Relaxed point defects in Hg2InAgS4 (I-4)

Each is one defect in a periodic cell, named by the atoms that it adds and removes. Nearby atoms may have rearranged, and its site needn't be the most stable one. Unless it was free, the lattice is the bulk crystal's, which may come from another functional.

One S vacancy (Ag6Hg12In6S23, charge +2), relaxed in r2SCAN+rVV10:
47
Lattice="2.9121 -8.7364 -5.8713 2.9121 8.7364 -5.8713 8.7364 -2.9121 5.8713" pbc="T T T"
Hg 5.882 -3 -8.934
S 7.271 -1.41 -7.375
S 4.335 1.5 -7.382
S 4.45 -4.392 -7.325
In 5.367 -0.377 -6.313
In 5.831 -5.863 -5.896
In 11.619 0.026 -5.868
Hg 8.627 -2.992 -5.838
Hg 2.899 2.926 -5.756
S 4.449 -7.332 -4.476
S 10.142 -1.404 -4.484
S 7.214 -4.467 -4.385
S 13.05 -4.394 -4.364
S 4.397 -1.467 -4.4
S 4.547 4.322 -4.448
Hg 2.972 -5.906 -3.089
Ag 5.84 -8.752 -2.969
Ag 5.823 -2.96 -2.956
Ag 11.59 -2.85 -2.994
Hg 8.82 -5.85 -2.942
Hg 2.857 -0.007 -2.935
Hg 9.107 -0.298 -2.526
Ag 5.594 3.27 -2.498
S 7.271 -7.331 -1.483
S 4.256 -4.323 -1.523
S 4.354 1.452 -1.477
S 10.166 -10.097 -1.432
S 10.201 -4.306 -1.444
S 7.289 -1.583 -1.439
S 1.465 -1.504 -1.44
S 10.238 1.576 -1.416
S 7.408 4.416 -1.402
Hg 6.131 -5.414 -0.367
Hg 11.595 -5.919 -0.005
In 2.935 -2.866 -0.012
Hg 5.874 0.031 0.002
In 8.735 2.921 0.041
Hg 11.577 5.8 -0.011
In 8.776 -2.939 0.051
S 4.34 -1.454 1.425
S 10.118 -7.329 1.477
S 7.354 -4.349 1.513
S 10.121 -1.459 1.487
S 7.38 1.443 1.466
Ag 8.798 -5.816 2.93
Hg 5.849 -2.804 2.912
Ag 8.766 0.024 3.014

One S vacancy (Ag6Hg12In6S23, charge -2), relaxed in r2SCAN+rVV10:
47
Lattice="2.9121 -8.7364 -5.8713 2.9121 8.7364 -5.8713 8.7364 -2.9121 5.8713" pbc="T T T"
Hg 5.925 -3.006 -8.84
Hg 5.74 3.05 -8.748
S 7.316 -1.487 -7.359
S 4.343 1.351 -7.441
S 4.435 -4.474 -7.333
In 6.091 0.249 -6.012
Hg 3.135 -2.765 -5.884
In 11.634 0.006 -5.86
Hg 2.969 -8.724 -5.822
In 5.889 -5.846 -5.844
Hg 7.989 2.198 -5.821
Hg 8.938 -2.769 -5.749
S 4.685 -1.253 -4.493
S 4.49 4.243 -4.462
S 4.434 -7.214 -4.367
S 7.285 -4.361 -4.438
S 13.087 -4.39 -4.348
S 10.101 -1.103 -4.284
Ag 11.465 -2.829 -3.116
Hg 7.883 0.938 -2.977
Ag 11.603 2.9 -2.992
Ag 5.875 -8.698 -2.882
Hg 8.746 -5.84 -2.921
Ag 5.935 -2.843 -2.868
Hg 3.027 -0.057 -2.924
Ag 5.925 2.884 -2.947
S 4.416 -4.297 -1.457
S 10.229 -4.313 -1.456
S 1.49 -1.54 -1.468
S 7.505 -1.489 -1.461
S 10.147 -10.194 -1.437
S 7.319 -7.269 -1.398
S 4.42 1.471 -1.408
S 10.21 1.476 -1.434
S 7.338 4.325 -1.367
Hg 11.528 -0.156 -0.062
In 8.631 -3.09 0.024
In 2.943 -2.954 -0.014
Hg 5.922 -0.2 0.004
In 8.829 2.878 0.027
S 10.227 -7.214 1.337
S 7.125 -4.614 1.283
S 10.098 -1.648 1.492
S 4.316 -1.527 1.496
S 7.355 1.463 1.453
Hg 5.942 -3.074 2.873
Ag 8.741 -0.054 2.937

One S vacancy (Ag6Hg12In6S23, charge -1, atomic moments summing to 0.7 μB), loosely relaxed in r2SCAN+rVV10:
47
Lattice="2.9121 -8.7364 -5.8713 2.9121 8.7364 -5.8713 8.7364 -2.9121 5.8713" pbc="T T T"
Hg 5.94 -2.973 -8.826
S 4.423 -4.438 -7.355
S 4.359 1.391 -7.413
S 7.295 -1.396 -7.333
In 5.928 -5.829 -5.943
Hg 3.052 -2.806 -5.879
In 6.005 0.239 -5.919
In 5.861 5.774 -5.878
Hg 2.954 -8.716 -5.849
Hg 8.849 -2.86 -5.839
In 11.592 0.031 -5.84
Hg 8.058 2.317 -5.498
S 4.484 -7.213 -4.454
S 4.621 -1.318 -4.459
S 7.256 -4.376 -4.439
S 13.088 -4.389 -4.376
S 4.567 4.236 -4.378
S 10.095 -1.229 -4.318
Ag 6.254 2.565 -3.251
Ag 11.516 -2.869 -3.057
Hg 8.316 0.594 -3.079
Ag 5.882 -8.669 -2.901
Hg 2.911 -5.741 -2.945
Ag 5.848 -2.95 -2.851
Hg 2.992 -0.034 -2.941
Hg 8.647 -5.852 -2.845
S 4.493 1.542 -1.562
S 1.508 -1.539 -1.462
S 7.391 -1.447 -1.52
S 7.278 4.25 -1.474
S 10.114 -10.145 -1.419
S 4.425 -4.417 -1.362
S 10.178 -4.308 -1.444
S 10.199 1.52 -1.405
S 7.183 -7.236 -1.284
In 8.639 -2.978 0.001
Hg 5.853 -0.084 -0.012
Hg 11.624 -0.062 -0.001
In 8.751 2.913 0.038
S 7.154 -4.497 1.315
S 10.188 -7.235 1.394
S 10.099 -1.566 1.474
S 4.312 -1.489 1.469
S 7.294 1.497 1.485
Ag 8.678 -5.783 2.883
Hg 5.899 -3 2.915
Ag 8.716 -0.019 2.937

One S vacancy (Ag6Hg12In6S23, charge -3, atomic moments summing to 0.6 μB), relaxed in r2SCAN+rVV10:
47
Lattice="2.9121 -8.7364 -5.8713 2.9121 8.7364 -5.8713 8.7364 -2.9121 5.8713" pbc="T T T"
Hg 5.85 0.021 -11.685
Hg 5.925 -2.99 -8.809
Ag 8.771 -0.001 -8.767
Hg 5.727 2.984 -8.703
S 4.439 1.271 -7.362
S 4.416 -4.485 -7.344
S 7.273 -1.446 -7.343
In 5.87 -5.854 -5.868
In 11.59 -0.025 -5.868
Hg 3.033 -2.855 -5.826
Hg 8.862 -2.757 -5.801
In 6.231 0.3 -5.746
Hg 8.105 2.448 -5.635
S 7.287 -4.396 -4.458
S 4.59 -1.353 -4.517
S 4.485 4.274 -4.487
S 4.43 -7.221 -4.379
S 13.074 -4.413 -4.375
S 10.093 -1.161 -4.29
Ag 11.528 -2.807 -3.078
Hg 3.034 -0.119 -2.961
Hg 7.766 0.869 -3.001
Ag 5.916 2.928 -2.964
Hg 8.731 -5.857 -2.891
Ag 5.949 -2.808 -2.923
Ag 11.596 2.882 -2.933
S 10.239 -4.326 -1.478
S 4.383 -4.235 -1.546
S 7.513 -1.522 -1.458
S 10.143 1.413 -1.484
S 10.158 -10.168 -1.443
S 7.309 -7.306 -1.426
S 1.467 -1.518 -1.449
S 4.401 1.471 -1.442
S 7.348 4.338 -1.388
Hg 11.613 -0.131 -0.152
In 8.726 -3.039 0.03
In 2.952 -2.942 -0.041
Hg 5.926 -0.174 -0.046
In 8.824 2.863 -0.012
S 7.243 -4.523 1.328
S 10.159 -7.299 1.386
S 7.342 1.474 1.424
S 10.171 -1.589 1.476
S 4.333 -1.517 1.464
Hg 5.945 -3.04 2.874
Ag 8.737 -0.047 2.887

One Ag vacancy (Ag5Hg12In6S24, charge -1), relaxed in r2SCAN+rVV10:
47
Lattice="2.9121 -8.7364 -5.8713 2.9121 8.7364 -5.8713 8.7364 -2.9121 5.8713" pbc="T T T"
Hg 5.921 -2.996 -8.875
Ag 8.746 -0.021 -8.815
Hg 5.827 2.906 -8.772
S 4.393 -4.416 -7.337
S 7.253 -1.417 -7.313
S 4.383 1.384 -7.317
In 5.855 -5.842 -5.912
Hg 8.807 -2.996 -5.948
Hg 2.933 -2.891 -5.87
In 11.639 -0.009 -5.88
In 5.86 0.021 -5.843
Hg 8.657 2.849 -5.778
Hg 2.991 2.991 -5.794
In 5.803 5.803 -5.846
S 4.431 -7.252 -4.436
S 7.213 -4.38 -4.426
S 13.057 -4.43 -4.418
S 4.408 -1.406 -4.409
S 10.218 -1.435 -4.428
S 7.072 1.535 -4.308
S 4.594 4.282 -4.316
Hg 8.725 -5.828 -2.951
Hg 8.661 0.068 -3.008
Ag 11.632 2.9 -2.951
Ag 5.828 -2.883 -2.928
Ag 11.644 -2.922 -2.95
Hg 8.635 5.73 -2.864
Hg 2.983 0.09 -2.83
S 4.465 1.687 -1.568
S 7.179 4.135 -1.568
S 10.14 -10.163 -1.48
S 10.15 -4.312 -1.453
S 1.492 -1.513 -1.471
S 7.282 -7.323 -1.438
S 4.358 -4.307 -1.449
S 7.305 -1.48 -1.445
S 10.174 1.481 -1.445
Hg 5.747 0.09 -0.072
In 8.724 -2.892 0.007
In 8.707 2.925 -0.042
Hg 11.638 5.817 0.002
S 10.148 -7.319 1.439
S 7.316 -4.336 1.446
S 4.345 -1.48 1.426
S 10.174 -1.491 1.443
S 7.339 1.474 1.45
Ag 8.751 -0.023 2.925

One Hg vacancy (Ag6Hg11In6S24, charge -2), relaxed in r2SCAN+rVV10:
47
Lattice="2.9121 -8.7364 -5.8713 2.9121 8.7364 -5.8713 8.7364 -2.9121 5.8713" pbc="T T T"
Hg 5.815 -2.89 -8.806
S 4.624 1.548 -7.462
S 4.406 -4.395 -7.309
S 7.274 -1.376 -7.333
Hg 3.058 2.771 -5.982
Hg 8.738 -2.885 -5.865
In 5.768 0.045 -5.926
In 5.773 -5.869 -5.83
Hg 3.073 -8.607 -5.745
S 7.223 -4.384 -4.428
S 13.057 -4.354 -4.44
S 4.429 -1.447 -4.445
S 10.28 -1.448 -4.412
S 7.253 1.408 -4.443
S 4.4 4.416 -4.438
S 4.3 -7.03 -4.284
Ag 5.731 -8.644 -3.055
Ag 5.821 2.906 -2.999
Hg 8.696 -5.811 -2.881
Ag 5.716 -3.01 -2.856
Hg 2.895 -0.055 -2.936
Hg 8.748 -0.001 -2.94
Ag 11.776 -2.816 -2.831
S 4.125 -4.449 -1.596
S 10.213 -4.299 -1.454
S 7.287 -1.546 -1.464
S 4.332 1.517 -1.465
S 7.299 4.293 -1.464
S 10.157 -10.15 -1.428
S 7.27 -7.35 -1.435
S 1.428 -1.519 -1.441
S 10.188 1.485 -1.427
Hg 5.699 -5.677 -0.123
In 2.951 -2.961 -0.068
In 8.779 -8.665 0.048
In 8.749 -2.921 0.007
Hg 5.815 0.001 0.004
In 8.763 2.916 0
Hg 11.515 -5.932 0.138
S 7.348 -4.39 1.445
S 10.151 -1.457 1.441
S 4.292 -1.489 1.453
S 7.329 1.498 1.46
S 10.28 -7.52 1.584
Ag 8.82 -5.956 2.853
Hg 5.854 -2.911 2.935
Ag 8.736 0.006 2.977

One Hg vacancy (Ag6Hg11In6S24, charge -1, atomic moments summing to 0.7 μB), relaxed in r2SCAN+rVV10:
47
Lattice="2.9121 -8.7364 -5.8713 2.9121 8.7364 -5.8713 8.7364 -2.9121 5.8713" pbc="T T T"
Hg 5.816 -2.884 -8.801
S 4.625 1.556 -7.46
S 4.395 -4.396 -7.31
S 7.273 -1.377 -7.328
Hg 3.053 2.772 -5.972
Hg 8.752 -2.887 -5.867
In 5.769 0.047 -5.916
Hg 3.041 -8.632 -5.772
In 5.779 -5.85 -5.839
S 7.223 -4.377 -4.425
S 13.053 -4.353 -4.435
S 4.427 -1.449 -4.433
S 10.284 -1.448 -4.404
S 7.255 1.408 -4.439
S 4.389 4.407 -4.427
S 4.31 -7.078 -4.299
Ag 5.75 -8.654 -3.033
Ag 5.819 2.9 -2.996
Hg 8.707 -5.805 -2.898
Ag 5.722 -3.007 -2.86
Hg 2.896 -0.046 -2.94
Hg 8.743 -0.006 -2.933
Ag 11.783 -2.815 -2.824
S 4.132 -4.44 -1.589
S 10.22 -4.302 -1.456
S 7.279 -1.554 -1.458
S 4.323 1.517 -1.461
S 7.297 4.291 -1.47
S 10.162 -10.146 -1.438
S 7.279 -7.339 -1.437
S 1.432 -1.528 -1.447
S 10.189 1.481 -1.43
Hg 5.691 -5.694 -0.115
In 8.772 -8.68 0.042
In 2.935 -2.97 -0.049
In 8.755 -2.924 0.004
Hg 5.828 0.018 -0.007
In 8.763 2.917 -0.002
Hg 11.541 -5.915 0.113
S 7.343 -4.4 1.447
S 10.149 -1.46 1.442
S 4.286 -1.47 1.45
S 7.335 1.495 1.46
S 10.272 -7.485 1.577
Ag 8.804 -5.941 2.856
Hg 5.84 -2.911 2.941
Ag 8.742 0.007 2.967

One In vacancy (Ag6Hg12In5S24, charge -3), relaxed in r2SCAN+rVV10:
47
Lattice="2.9121 -8.7364 -5.8713 2.9121 8.7364 -5.8713 8.7364 -2.9121 5.8713" pbc="T T T"
Hg 5.822 0.019 -11.644
Hg 6.049 -2.831 -8.686
Ag 8.637 -0.101 -8.727
Hg 5.634 2.846 -8.661
S 4.399 -4.409 -7.348
S 7.094 -1.242 -7.163
S 4.596 1.234 -7.159
Hg 8.68 -2.716 -6.027
Hg 3.01 2.706 -6.024
In 5.814 -5.813 -5.88
In 11.619 0.01 -5.87
In 5.82 5.799 -5.877
Hg 3.115 -2.804 -5.693
Hg 8.517 2.84 -5.722
S 4.611 -1.221 -4.593
S 7.047 1.249 -4.592
S 7.263 -4.378 -4.465
S 4.385 4.371 -4.456
S 4.425 -7.21 -4.378
S 13.049 -4.42 -4.372
S 10.274 -1.44 -4.383
Ag 5.751 -2.832 -3.085
Hg 3.018 -0.208 -3.05
Hg 8.639 0.202 -3.072
Ag 5.884 2.814 -3.044
Hg 8.692 -5.781 -2.884
Ag 11.654 2.879 -2.942
Hg 8.722 5.772 -2.938
Ag 11.748 -2.8 -2.818
S 10.152 -10.153 -1.45
S 4.363 -4.269 -1.501
S 7.331 -1.52 -1.504
S 4.304 1.503 -1.482
S 7.266 -7.33 -1.445
S 10.201 -4.327 -1.439
S 1.46 -1.491 -1.43
S 10.177 1.468 -1.419
S 7.274 4.279 -1.447
Hg 5.83 -0.006 -0.08
In 8.755 -2.897 -0.023
In 8.757 2.913 0.014
S 10.181 -7.296 1.399
S 7.329 -4.363 1.409
S 7.305 1.49 1.446
S 4.308 -1.469 1.451
S 10.136 -1.502 1.479
Ag 8.736 0.01 2.936

One In vacancy (Ag6Hg12In5S24, charge -2, atomic moments summing to 0.7 μB), relaxed in r2SCAN+rVV10:
47
Lattice="2.9121 -8.7364 -5.8713 2.9121 8.7364 -5.8713 8.7364 -2.9121 5.8713" pbc="T T T"
Hg 5.823 0.025 -11.655
Ag 8.681 -0.055 -8.779
Hg 6.039 -2.83 -8.656
Hg 5.647 2.85 -8.655
S 4.401 -4.408 -7.353
S 7.191 -1.236 -7.199
S 4.487 1.226 -7.236
Hg 8.689 -2.77 -5.962
Hg 2.971 2.714 -5.985
In 5.822 -5.816 -5.892
In 5.813 5.783 -5.883
Hg 3.131 -2.816 -5.682
Hg 8.55 2.855 -5.731
S 4.621 -1.192 -4.639
S 7.049 1.284 -4.588
S 4.421 -7.2 -4.384
S 7.237 -4.365 -4.444
S 13.065 -4.439 -4.374
S 10.258 -1.404 -4.367
S 4.385 4.355 -4.43
Ag 5.72 -2.789 -3.088
Hg 3.039 -0.247 -3.029
Hg 8.618 0.219 -3.038
Ag 5.886 2.832 -3.043
Hg 8.692 -5.778 -2.885
Ag 11.685 -2.869 -2.894
Hg 8.727 5.784 -2.933
S 4.362 -4.281 -1.505
S 7.327 -1.52 -1.507
S 4.317 1.498 -1.487
S 10.152 -10.149 -1.445
S 7.262 -7.323 -1.434
S 10.202 -4.345 -1.426
S 1.458 -1.5 -1.429
S 10.186 1.479 -1.423
S 7.275 4.277 -1.437
Hg 5.833 -0.009 -0.072
In 8.721 -8.715 0.003
In 8.758 -2.896 -0.024
In 8.751 2.894 0.026
S 10.191 -7.292 1.409
S 7.327 -4.349 1.417
S 4.303 -1.487 1.447
S 10.15 -1.525 1.495
S 7.299 1.479 1.461
Ag 8.74 -5.846 2.909
Ag 8.748 0 2.93

One interstitial S atom (Ag6Hg12In6S25, charge -2), loosely relaxed in r2SCAN+rVV10:
49
Lattice="2.9121 -8.7364 -5.8713 2.9121 8.7364 -5.8713 8.7364 -2.9121 5.8713" pbc="T T T"
Ag 8.729 -0.123 -8.763
S 4.509 1.375 -7.636
S 7.063 -1.521 -7.515
S 4.372 -4.429 -7.312
Hg 3.178 2.848 -6.297
Hg 8.616 -2.774 -6.006
In 5.763 -0.079 -6.031
In 5.85 -5.791 -5.883
In 11.548 0 -5.803
Hg 8.442 2.755 -5.692
S 4.299 -1.356 -4.489
S 4.514 -7.294 -4.445
S 13.149 -4.37 -4.433
S 7.129 -4.255 -4.423
S 10.115 -1.411 -4.379
S 7.077 1.155 -4.416
S 4.84 4.219 -4.375
S 10.057 -6.948 -4.302
Hg 2.908 5.425 -3.339
Hg 3.113 -5.651 -3.138
Ag 11.587 -2.974 -3.11
Ag 5.761 -2.709 -2.959
Hg 3.034 0.351 -3.046
Hg 8.874 5.571 -2.877
Hg 8.441 -5.673 -2.777
Ag 6.173 2.843 -2.706
Hg 8.912 -0.037 -2.589
S 9.644 2.225 -2.3
S 4.435 -4.294 -1.488
S 10.145 -4.225 -1.47
S 7.188 -7.359 -1.393
S 7.29 -1.468 -1.383
S 4.45 1.531 -1.381
S 10.073 -10.13 -1.348
S 1.732 -1.488 -1.334
S 7.355 4.435 -1.2
Hg 11.6 -5.82 -0.074
In 8.938 2.765 0.004
In 3.089 -2.908 0.101
In 8.714 -2.908 0.055
Hg 5.95 0.059 0.241
S 10.121 0.708 0.859
S 7.211 -4.467 1.232
S 10.092 -7.261 1.441
S 4.484 -1.505 1.572
S 9.459 -2.193 2.223
Ag 8.495 0.125 2.936
Ag 8.982 -5.675 3.068
Hg 8.785 -2.937 5.76

One interstitial S atom (Ag6Hg12In6S25, charge -1, atomic moments summing to 0.8 μB), loosely relaxed in r2SCAN+rVV10:
49
Lattice="2.9121 -8.7364 -5.8713 2.9121 8.7364 -5.8713 8.7364 -2.9121 5.8713" pbc="T T T"
Hg 5.863 -3.065 -8.845
Ag 8.678 -0.038 -8.837
S 4.563 1.336 -7.569
S 4.293 -4.433 -7.331
S 7.3 -1.53 -7.346
Hg 3.217 2.918 -6.259
In 5.858 -0.079 -5.97
Hg 8.566 2.761 -5.951
In 5.76 -5.772 -5.852
Hg 8.849 -3.04 -5.879
In 11.596 0.044 -5.845
Hg 2.941 8.602 -5.818
In 5.976 5.731 -5.714
S 4.33 -1.363 -4.519
S 4.393 -7.228 -4.403
S 13.059 -4.54 -4.409
S 7.1 -4.253 -4.424
S 10.184 -1.392 -4.417
S 7.131 1.367 -4.444
S 4.52 4.261 -4.393
S 10.087 -7.089 -4.191
Hg 2.879 -5.583 -3.168
Ag 11.648 -2.944 -3.088
Ag 5.722 -2.722 -2.908
Hg 3.147 0.185 -2.855
Hg 8.88 0.244 -2.872
Hg 8.559 -5.587 -2.824
Ag 5.961 2.94 -2.826
Hg 8.838 5.66 -2.799
S 10.484 1.911 -1.91
S 7.222 -1.264 -1.588
S 7.265 -7.357 -1.5
S 4.339 -4.301 -1.531
S 10.088 -4.069 -1.447
S 10.149 -10.158 -1.303
S 4.428 1.596 -1.315
S 7.481 4.146 -1.283
S 1.697 -1.561 -1.236
Hg 11.529 -5.732 -0.12
In 8.72 -2.515 -0.034
In 8.964 2.492 0.045
Hg 5.892 0.029 0.229
S 9.722 -0.014 0.61
S 7.045 -4.22 1.066
S 9.989 -7.096 1.418
S 4.405 -1.523 1.598
S 9.509 -2.597 2.314
Ag 8.77 -4.985 2.746
Ag 8.69 -0.165 2.895

One interstitial Ag atom (Ag7Hg12In6S24, charge +1), relaxed in r2SCAN+rVV10:
49
Lattice="2.9121 -8.7364 -5.8713 2.9121 8.7364 -5.8713 8.7364 -2.9121 5.8713" pbc="T T T"
Ag 8.735 -0.065 -8.772
Hg 5.43 -2.814 -8.693
S 7.224 -1.502 -7.409
S 4.464 1.261 -7.438
S 4.267 -4.502 -7.297
In 5.834 -5.795 -5.878
In 5.874 -0.145 -5.898
In 11.59 -0.009 -5.854
Hg 8.68 -2.884 -5.816
Hg 4.101 2.939 -5.791
Hg 8.673 2.875 -5.828
S 13.009 -4.242 -4.458
S 4.41 -1.515 -4.46
S 4.497 -7.295 -4.433
S 7.183 -4.37 -4.391
S 10.144 -1.372 -4.388
S 7.122 1.393 -4.434
S 4.456 4.716 -4.264
Hg 3.013 -5.815 -3.067
Ag 11.478 -2.909 -2.956
Ag 5.806 2.972 -3.002
Hg 8.622 -5.829 -2.882
Ag 5.762 -2.944 -2.872
Hg 8.651 0.044 -2.875
Hg 3.155 -0.078 -2.822
S 1.506 -1.467 -1.456
S 10.029 1.732 -1.522
S 7.195 4.433 -1.492
S 10.137 -10.087 -1.449
S 7.232 -7.354 -1.425
S 4.275 -4.34 -1.406
S 10.107 -4.335 -1.445
S 7.262 -1.54 -1.423
S 4.406 1.586 -1.448
Hg 11.527 -5.851 0.021
In 8.646 -3.011 0.043
In 3.004 -2.756 0.011
Hg 5.925 0.102 0.022
In 8.626 3.111 -0.015
Ag 10.042 0.082 0.153
S 10.085 -7.344 1.498
S 7.25 -4.422 1.498
S 4.41 -1.373 1.456
S 7.342 1.609 1.489
S 10.078 -1.754 1.613
Ag 8.698 -0.039 2.812
Ag 8.816 -5.769 2.943
Hg 5.832 -2.884 2.948
Hg 8.766 -2.821 5.803

One interstitial Hg atom (Ag6Hg13In6S24, charge +2), relaxed in r2SCAN+rVV10:
49
Lattice="2.9121 -8.7364 -5.8713 2.9121 8.7364 -5.8713 8.7364 -2.9121 5.8713" pbc="T T T"
Ag 8.753 -0.197 -8.919
S 4.451 1.349 -7.396
Hg 5.79 -2.947 -7.296
S 4.178 -4.65 -7.147
S 7.406 -1.261 -7.079
In 11.626 -0.053 -5.902
Hg 8.726 2.886 -5.869
In 5.794 -6.043 -5.772
In 5.805 0.158 -5.731
Hg 8.941 -3.018 -5.635
S 12.826 -4.235 -4.675
S 4.554 4.196 -4.686
S 7.217 -4.49 -4.464
S 4.395 -1.453 -4.472
Hg 2.87 5.807 -4.468
S 4.354 -7.429 -4.355
S 10.35 -1.459 -4.306
S 7.185 1.575 -4.302
Ag 5.881 -2.897 -3.072
Hg 2.949 -5.813 -2.977
Hg 2.87 -0.065 -2.967
Hg 8.683 -0.022 -3.03
Hg 8.576 -5.963 -2.861
Ag 11.595 2.911 -2.921
Ag 11.672 -3.04 -2.782
Ag 5.647 2.948 -2.794
S 10.177 -10.009 -1.615
S 4.468 -4.366 -1.597
S 7.21 4.438 -1.6
S 10.077 -4.403 -1.502
S 1.463 -1.566 -1.474
S 7.289 -1.531 -1.53
S 4.275 1.421 -1.462
S 10.081 1.516 -1.498
S 7.172 -7.479 -1.447
Hg 11.489 -0.203 -0.28
In 3.069 -2.952 -0.178
In 8.507 2.909 -0.193
In 8.689 -2.93 -0.064
Hg 5.862 -0.037 -0.049
Hg 11.371 -5.764 0.173
S 7.35 -4.387 1.405
S 4.357 -1.547 1.361
S 10.14 -1.542 1.388
S 7.244 1.533 1.395
S 10.041 -7.387 1.518
Ag 8.794 0.095 2.661
Hg 5.92 -2.905 2.858
Hg 8.763 -2.729 5.616

One interstitial In atom (Ag6Hg12In7S24, charge +3), loosely relaxed in r2SCAN+rVV10:
49
Lattice="2.9121 -8.7364 -5.8713 2.9121 8.7364 -5.8713 8.7364 -2.9121 5.8713" pbc="T T T"
Ag 8.483 0.043 -8.881
Hg 5.886 -3.313 -8.796
Hg 5.571 3.107 -8.73
S 4.178 -4.475 -7.425
S 7.149 -1.503 -7.417
S 4.37 1.381 -7.324
Hg 2.918 -8.68 -5.869
In 8.724 -5.821 -5.873
Hg 2.961 -2.826 -5.899
In 5.841 0.005 -5.934
Hg 8.614 2.94 -5.923
In 5.492 -5.82 -5.848
Hg 8.76 -2.235 -5.788
In 11.624 0.018 -5.838
Hg 2.947 2.802 -5.777
S 7.182 -4.475 -4.513
S 4.548 -1.494 -4.434
S 7.273 1.372 -4.446
S 4.559 4.275 -4.447
S 4.188 -7.163 -4.32
S 13.334 -4.486 -4.343
S 10.383 -1.417 -4.223
Hg 2.823 -0.198 -3.236
Ag 11.899 -3.03 -3.05
Ag 5.956 -2.899 -2.864
Hg 8.934 0.32 -2.898
Ag 5.953 2.852 -2.948
Hg 8.678 -5.829 -2.346
S 7.484 -1.431 -1.581
S 7.148 -7.482 -1.47
S 4.344 -4.257 -1.528
S 10.251 -4.186 -1.52
S 9.993 -10.267 -1.406
S 1.542 -1.391 -1.432
S 10.439 1.565 -1.425
S 4.23 1.51 -1.338
S 7.429 4.323 -1.275
Hg 5.735 -0.56 -0.142
In 2.887 -2.918 -0.046
In 8.767 -2.872 -0.018
In 9.036 2.902 0.071
S 7.334 -4.376 1.349
S 10.089 -7.175 1.363
S 7.338 1.543 1.361
S 4.167 -1.444 1.515
S 10.073 -1.435 1.52
Hg 5.898 -2.855 2.677
Ag 8.831 -5.635 2.938
Ag 8.467 -0.147 2.987

One interstitial In atom (Ag6Hg12In7S24, charge +1), loosely relaxed in r2SCAN+rVV10:
49
Lattice="2.9121 -8.7364 -5.8713 2.9121 8.7364 -5.8713 8.7364 -2.9121 5.8713" pbc="T T T"
Hg 5.346 -3.068 -8.828
Ag 8.711 -0.313 -8.65
S 7.015 -1.651 -7.467
S 4.376 1.319 -7.472
S 4.115 -4.551 -6.99
In 5.785 -0.141 -5.988
Hg 4.385 3.161 -5.99
Hg 8.637 -2.857 -5.863
Hg 8.676 2.875 -5.908
In 5.845 -5.803 -5.802
In 11.568 -0.052 -5.838
S 7.106 1.373 -4.537
S 4.805 4.925 -4.473
S 4.6 -7.414 -4.364
S 7.351 -4.49 -4.376
S 12.937 -4.113 -4.426
S 4.395 -1.443 -4.412
S 10.012 -1.335 -4.405
Hg 2.967 -5.903 -3.324
Ag 5.813 -3.026 -3.068
Ag 5.721 2.946 -3.149
Hg 8.755 -6.038 -2.855
Ag 11.322 -2.844 -2.945
Hg 3.059 0.149 -2.944
Hg 8.568 0.096 -2.833
Ag 11.563 2.876 -2.674
S 4.323 -4.418 -1.584
S 1.576 -1.444 -1.581
S 7.107 4.456 -1.626
S 7.222 -7.449 -1.47
S 7.137 -1.543 -1.489
S 4.396 1.655 -1.481
S 10.081 -4.37 -1.431
S 9.984 -10.351 -1.312
S 9.937 1.59 -1.309
In 3.303 -2.611 -0.239
In 8.518 -3.016 -0.08
In 8.588 3.337 -0.091
Hg 0.158 -0.074 0.02
Hg 6.073 0.305 -0.024
Hg 11.424 -5.764 0.227
In 10.328 0.813 1.178
S 10.005 -1.677 1.393
S 4.509 -1.201 1.354
S 7.283 -4.489 1.482
S 7.597 1.597 1.474
S 9.941 -7.346 1.595
Hg 5.768 -2.895 2.74
Ag 8.862 -0.513 3.346

One interstitial In atom (Ag6Hg12In7S24, charge +2, atomic moments summing to 0.7 μB), loosely relaxed in r2SCAN+rVV10:
49
Lattice="2.9121 -8.7364 -5.8713 2.9121 8.7364 -5.8713 8.7364 -2.9121 5.8713" pbc="T T T"
Hg 5.31 -2.841 -8.681
Ag 8.709 -0.168 -8.722
S 4.462 1.21 -7.522
S 7.126 -1.571 -7.449
S 4.214 -4.508 -7.133
Hg 4.227 2.96 -5.974
In 5.895 -5.815 -5.851
In 5.861 -0.142 -5.914
Hg 8.727 2.884 -5.893
Hg 8.642 -2.848 -5.813
In 11.578 -0.026 -5.845
S 12.965 -4.23 -4.521
S 7.16 1.398 -4.483
S 4.562 -7.34 -4.422
S 7.297 -4.446 -4.369
S 4.434 -1.49 -4.413
S 10.082 -1.344 -4.388
S 4.443 4.75 -4.436
Hg 3.011 -5.838 -3.203
Ag 5.731 2.969 -3.161
Ag 11.423 -2.918 -3.036
Ag 5.792 -3.034 -2.949
Hg 3.103 0.002 -2.856
Hg 8.727 -5.918 -2.834
Hg 8.591 0.038 -2.836
Ag 11.587 2.832 -2.766
S 7.064 4.523 -1.667
S 7.247 -7.41 -1.474
S 4.285 -4.393 -1.466
S 7.2 -1.56 -1.451
S 1.506 -1.482 -1.55
S 4.432 1.61 -1.491
S 10.135 -4.329 -1.447
S 9.995 -10.312 -1.35
S 9.966 1.603 -1.329
In 8.49 3.302 -0.181
In 3.084 -2.716 -0.108
In 8.636 -2.963 -0.025
Hg 0.131 0.021 -0.03
Hg 5.987 0.17 -0.006
Hg 11.461 -5.756 0.168
In 10.151 0.877 1.129
S 10.154 -1.622 1.419
S 4.407 -1.298 1.382
S 7.517 1.603 1.433
S 10.022 -7.339 1.536
S 7.344 -4.46 1.472
Hg 5.816 -2.907 2.718
Ag 8.863 -0.461 3.298
